Relaxed surfaces of Ti2Si3 (Fmmm)

Miller indices refer to the conventional cell with roughly a = 6.9 Å, b = 7.0 Å, c = 12.0 Å. A slab's termination, or an adsorbate's site, needn't be the most stable one. Unless it was free, the lattice is the bulk crystal's, which may come from another functional.

A (111) slab (18 Si and 12 Ti atoms), relaxed in PBEsol:
30
Lattice="4.9048 0 0 -2.3972 6.4684 0 0 0 27.4327" pbc="T T F"
Si 3.755 1.406 7.417
Si -1.163 3.614 8.043
Ti 0.361 5.677 8.229
Si -2.076 6.289 8.19
Ti 1.436 2.241 8.377
Si 0.159 3.918 10.029
Si 1.582 0.26 10.168
Ti 4.026 1.456 10.18
Ti 2.602 4.647 10.256
Si 1.679 2.398 11.068
Si 1.011 5.942 11.819
Ti 0.04 3.685 12.587
Ti 1.102 0.405 12.728
Si 3.471 1.595 12.781
Si 2.498 4.388 12.838
Si 0.01 2.08 14.595
Si -0.964 4.874 14.652
Ti 1.406 6.063 14.704
Ti 2.467 2.784 14.846
Si 1.497 0.526 15.614
Si 0.828 4.07 16.364
Ti -0.094 1.821 17.177
Ti -1.519 5.012 17.253
Si 0.926 6.208 17.265
Si 2.349 2.551 17.404
Ti 1.072 4.228 19.056
Si 4.583 0.179 19.242
Ti 2.146 0.791 19.204
Si 3.671 2.855 19.39
Si -1.247 5.063 20.016

A (113) slab (24 Si and 16 Ti atoms), relaxed in PBEsol:
40
Lattice="4.9048 0 0 -2.2869 9.4832 0 0 0 26.6836" pbc="T T F"
Si 2.693 3.902 7.215
Ti 0.278 3.95 8.069
Si -0.026 1.439 8.272
Ti 1.639 8.561 8.408
Si -0.807 9.145 8.382
Si 1.613 6.054 8.451
Ti 2.484 2.005 9.384
Si 3.159 4.444 9.509
Ti -0.753 6.831 9.538
Si -0.05 2.749 10.277
Si 0.258 9.104 10.539
Si 1.777 7.204 10.63
Ti 0.113 0.154 10.883
Ti 1.276 4.721 11.23
Si -1.247 5.529 11.714
Si 1.629 2.006 11.789
Ti 0.139 7.571 12.584
Ti 3.928 2.986 12.664
Si 3.459 0.432 12.979
Si 2.603 8.044 13.03
Si 1.557 3.371 13.704
Si 0.126 5.243 13.653
Ti 1.087 0.817 14.019
Ti 2.589 5.716 14.1
Si 3.386 1.797 14.894
Si -0.93 7.758 14.97
Ti 1.453 8.566 15.453
Ti -0.003 3.65 15.801
Si 2.47 4.182 16.145
Si 0.951 6.083 16.053
Si 0.161 1.055 16.406
Ti -1.423 6.455 17.146
Si -0.431 8.843 17.174
Ti 2.531 1.799 17.3
Si 1.115 7.233 18.233
Si 3.536 4.141 18.302
Ti 1.09 4.725 18.275
Si 0.136 2.365 18.412
Ti 2.45 9.337 18.615
Si 0.035 9.385 19.469

A (012) slab (30 Si and 20 Ti atoms), relaxed in PBEsol:
50
Lattice="6.858 0 0 -3.429 9.221 0 0 0 24.9544" pbc="T T F"
Si 3.429 7.919 7.311
Si 1.312 3.465 7.56
Si 5.546 3.465 7.56
Ti 3.429 1.696 7.983
Ti -1.815 6.064 8.02
Ti 1.815 6.064 8.02
Si -1.326 8.648 7.951
Si 1.326 8.648 7.951
Ti 0 1.314 8.185
Si 3.429 4.209 8.473
Si 0 5.049 9.494
Si 2.081 0.741 9.936
Si 4.777 0.741 9.936
Ti 3.429 8.082 10.049
Ti 1.728 3.285 10.215
Ti 5.13 3.285 10.215
Ti 0 7.723 10.29
Si -2.071 5.808 10.472
Si 2.071 5.808 10.472
Si 0 1.481 10.803
Si 3.429 2.419 11.919
Si -2.105 7.314 12.221
Si 2.105 7.314 12.221
Ti 0 5.383 12.304
Ti 1.716 0.609 12.477
Ti 5.142 0.609 12.477
Si 1.324 3.125 12.734
Si 5.534 3.125 12.734
Ti 3.429 5.056 12.65
Si 0 8.02 13.035
Si 3.429 8.958 14.152
Si -1.358 4.631 14.483
Si 1.358 4.631 14.483
Ti 3.429 2.715 14.664
Ti -1.701 7.154 14.74
Ti 1.701 7.154 14.74
Ti 0 2.357 14.905
Si 2.081 0.477 15.018
Si 4.777 0.477 15.018
Si 3.429 5.39 15.461
Si 0 6.23 16.482
Ti 3.429 9.125 16.769
Ti -1.614 4.375 16.934
Ti 1.614 4.375 16.934
Si 2.103 1.791 17.004
Si 4.755 1.791 17.004
Ti 0 8.743 16.972
Si -2.117 6.974 17.395
Si 2.117 6.974 17.395
Si 0 2.52 17.643

A (311) slab (30 Si and 20 Ti atoms), relaxed in PBEsol:
50
Lattice="6.9375 0 0 1.6189 9.7038 0 0 0 24.3233" pbc="T T F"
Si 3.365 2.912 7.468
Si 4.095 7.733 7.511
Ti 6.571 7.351 7.707
Si 6.032 0.005 7.809
Ti 5.824 2.526 7.809
Si 6.874 4.864 7.956
Si 1.924 6.185 8.119
Si 1.084 1.262 8.158
Ti 3.484 0.335 8.449
Ti 4.348 5.121 8.51
Ti 1.683 3.565 9.492
Ti 2.444 8.442 9.587
Si 4.066 2.611 9.698
Si 4.793 7.392 9.746
Si 6.806 8.723 9.758
Si 6.113 3.856 9.998
Si 2.742 5.95 10.341
Si 1.961 1.118 10.368
Ti 6.197 1.248 10.533
Ti 6.997 6.212 10.486
Ti 4.202 4.344 11.649
Ti 5.081 9.14 11.623
Si 1.562 4.624 11.939
Si 7.468 8.28 11.951
Si 2.569 9.504 12.093
Si 4.215 1.819 12.23
Si 6.253 3.043 12.373
Si 5.221 6.699 12.384
Ti 1.702 2.183 12.7
Ti 2.582 6.979 12.675
Ti 5.905 0.371 13.791
Ti 6.724 5.111 13.838
Si 3.204 0.501 13.955
Si 4.041 5.373 13.983
Si 7.608 7.467 14.325
Si 6.915 2.599 14.566
Si 1.99 3.931 14.578
Si 2.717 8.712 14.625
Ti 4.339 2.881 14.736
Ti 5.101 7.758 14.832
Ti 2.435 6.202 15.813
Ti 1.681 1.284 15.875
Si 4.08 0.357 16.166
Si 4.859 5.138 16.204
Si 6.847 6.459 16.367
Si 6.07 1.614 16.514
Ti 7.897 8.797 16.515
Ti 7.15 3.972 16.617
Si 2.688 3.59 16.812
Si 3.419 8.411 16.856

A (115) slab (30 Si and 20 Ti atoms), relaxed in PBEsol with the first 18 atoms held:
50
Lattice="4.9048 0 0 -2.1766 13.6422 0 0 0 24.3819" pbc="T T F"
Si 1.15 5.841 10.423
Si 1.04 0.417 10.49
Ti 1.515 3.014 10.513
Ti 0.276 9.703 10.577
Ti 3.611 0.546 11.718
Si 4.086 3.143 11.74
Ti 2.673 7.5 11.653
Si 1.799 11.361 11.808
Si 2.618 4.971 12.062
Si 0.221 7.825 12.32
Si 1.04 1.435 12.574
Si -1.247 9.653 12.642
Ti 0.166 5.296 12.729
Ti -0.772 12.25 12.664
Ti 2.563 3.093 13.805
Ti 1.324 9.782 13.869
Si 1.799 12.379 13.892
Si 1.688 6.955 13.959
Si -0.763 6.733 7.47
Ti 0.221 2.668 7.559
Si 0.12 0.224 7.792
Ti -0.789 9.263 7.778
Si 0.053 11.693 7.938
Si 2.656 3.114 7.992
Si 1.655 9.928 7.95
Si 1.135 4.923 8.214
Ti 2.565 0.525 8.453
Ti 1.763 7.431 8.527
Ti 2.762 11.896 9.457
Ti 3.726 4.959 9.613
Si 4.066 2.111 9.681
Si -0.647 7.505 9.661
Si 2.741 9.383 9.999
Si 0.325 12.287 10.253
Si 2.513 0.509 14.129
Si 0.098 3.413 14.383
Si 3.486 5.291 14.721
Si -1.227 10.684 14.701
Ti -0.887 7.837 14.769
Ti 0.077 0.9 14.925
Ti 1.076 5.365 15.855
Ti 0.273 12.27 15.929
Si 1.703 7.873 16.168
Si 2.786 1.102 16.443
Si 1.183 2.868 16.432
Si 0.183 9.682 16.39
Ti 3.628 3.533 16.604
Si 2.719 12.572 16.59
Ti 2.618 10.128 16.823
Si 3.601 6.063 16.912

A (114) slab (54 Si and 36 Ti atoms), relaxed in PBEsol with the first 36 atoms held:
90
Lattice="4.9048 0 0 0.4414 22.9791 0 0 0 26.4842" pbc="T T F"
Si 1.578 3.508 11.182
Ti 1.625 12.662 11.249
Si 0.11 5.358 11.332
Si 2.618 8.224 11.321
Ti 1.103 0.921 11.403
Si 1.15 10.074 11.47
Si 1.909 21.094 11.757
Ti 2.563 5.745 11.965
Ti 2.783 17.234 11.965
Si 3.437 1.885 12.172
Si 4.196 12.905 12.459
Ti 4.243 22.059 12.527
Si 2.728 14.755 12.609
Si 5.236 17.621 12.598
Ti 3.721 10.317 12.68
Si 3.768 19.471 12.748
Si 4.086 7.511 13.034
Ti 4.96 3.652 13.242
Ti 5.181 15.142 13.242
Si 1.15 11.282 13.45
Si 1.909 22.302 13.737
Ti 1.515 8.476 13.804
Si 4.905 1.173 13.886
Si 2.508 4.038 13.875
Si 1.04 5.888 14.025
Ti 1.434 19.714 13.958
Si 1.799 16.908 14.312
Ti 2.452 1.559 14.519
Ti 2.673 13.049 14.519
Si 3.768 20.679 14.727
Si 4.086 8.72 15.014
Ti 4.133 17.873 15.081
Ti 3.611 6.132 15.235
Si 2.618 10.57 15.164
Si 5.125 13.435 15.153
Si 3.658 15.285 15.302
Si 2.581 0.683 7.609
Si 4.281 16.068 7.887
Ti 4.282 18.598 7.927
Si 1.834 19.258 7.99
Si 5.193 21.004 8.06
Ti 0.137 0.555 8.242
Ti 0.341 12.014 8.348
Si 2.774 12.516 8.731
Si 1.241 14.34 8.726
Si 0.257 9.588 8.788
Ti 1.908 16.855 8.861
Si 1.487 2.573 8.966
Si 2.185 7.576 8.976
Ti 1.418 5.136 9.152
Si 3.847 5.781 9.322
Ti 2.836 21.459 9.335
Ti 2.695 9.991 9.417
Si 3.272 0.805 10.024
Si 4.415 17.054 10.005
Ti 3.99 3.279 10.072
Si 2.885 18.968 10.118
Ti 3.843 14.506 10.158
Si 5.268 21.972 10.22
Si 4.184 11.68 10.513
Ti 5.052 7.82 10.649
Ti 0.427 19.396 10.597
Si 1.291 15.391 10.861
Si 3.945 3.402 15.623
Ti 5.088 10.973 15.836
Ti 5.25 22.376 15.887
Si 1.052 7.113 15.971
Ti 1.393 4.287 16.326
Si 0.409 19.8 16.264
Ti 1.246 15.515 16.412
Si 2.793 22.804 16.366
Si 0.821 1.74 16.48
Si 1.964 17.989 16.46
Ti 2.541 8.802 17.067
Ti 2.841 20.314 17.149
Si 1.389 13.013 17.163
Ti 3.818 13.657 17.332
Si 3.051 11.217 17.508
Si 3.749 16.221 17.519
Ti 3.328 1.938 17.623
Si 4.979 9.206 17.696
Si 3.995 4.454 17.758
Si 2.462 6.278 17.753
Ti 4.895 6.78 18.136
Ti 5.099 18.239 18.242
Si 0.485 20.768 18.425
Si 3.843 22.515 18.494
Ti 0.954 0.195 18.557
Si 0.955 2.725 18.597
Si 2.655 18.11 18.876

A (137) slab (48 Si and 32 Ti atoms), relaxed in PBEsol:
80
Lattice="9.8379 0 0 1.0852 10.8141 0 0 0 25.5686" pbc="T T F"
Si 7.266 9.526 7.327
Si 2.456 9.177 7.964
Si 2.686 0.278 8.096
Si 7.606 0.31 8.13
Ti 0.226 0.675 8.123
Ti 5.101 0.849 8.205
Si 6.008 6.072 8.159
Ti 5.013 8.683 8.424
Ti 9.841 8.736 8.453
Si 9.657 3.195 8.585
Si 1.7 6.862 8.557
Si 7.451 7.763 8.735
Si 4.982 3.209 8.986
Ti 8.797 5.648 9.139
Si 1.397 4.698 9.373
Ti 3.825 5.494 9.403
Ti 7.483 2.281 9.745
Ti 2.661 2.285 9.822
Si 6.596 4.675 10.016
Si 4.869 10.527 10.193
Si 3.546 7.908 10.306
Ti 7.352 9.992 10.313
Si 9.777 10.484 10.259
Si 9.928 1.665 10.373
Si 8.891 7.966 10.638
Ti 2.415 10.194 10.57
Si 5.253 1.526 10.769
Ti 6.085 6.995 10.917
Ti 1.259 6.767 11.187
Si 2.429 4.294 11.442
Si 8.274 5.862 11.588
Ti 4.891 3.815 11.734
Ti 9.781 3.856 11.701
Si 3.803 6.155 11.91
Si 1.574 1.917 12.132
Si 7.262 3.014 12.164
Si 5.842 9.189 12.253
Ti 8.797 0.786 12.524
Si 10.721 9.032 12.539
Ti 3.747 0.652 12.595
Si 6.344 0.029 13.03
Ti 8.268 8.274 13.044
Ti 3.481 8.408 12.973
Si 2.471 10.686 13.315
Si 9.803 6.046 13.405
Si 5.654 7.143 13.436
Si 3.425 2.906 13.659
Ti 2.336 5.246 13.835
Ti 7.285 5.204 13.868
Si 8.791 3.198 13.981
Si 4.799 4.767 14.127
Ti 5.968 2.293 14.382
Ti 1.142 2.066 14.651
Si 1.974 7.534 14.799
Si 8.174 1.094 14.93
Ti 5.898 9.681 14.999
Si 7.137 7.395 15.195
Si 3.681 1.152 15.262
Si 8.373 9.39 15.309
Ti 10.799 9.882 15.256
Si 3.444 9.348 15.376
Si 0.631 4.386 15.553
Ti 4.567 6.776 15.747
Ti 9.582 6.78 15.823
Ti 3.403 3.566 16.166
Si 5.83 4.362 16.195
Ti 8.269 3.412 16.43
Si 2.246 5.851 16.582
Si 9.614 1.298 16.834
Si 5.527 2.198 17.011
Si 7.408 5.865 16.984
Ti 7.225 0.324 17.116
Ti 2.214 0.378 17.144
Si 1.219 2.988 17.41
Ti 2.126 8.211 17.364
Ti 7.002 8.385 17.446
Si 9.46 8.751 17.438
Si 4.541 8.783 17.473
Si 5.857 10.698 17.604
Si 1.047 10.348 18.242
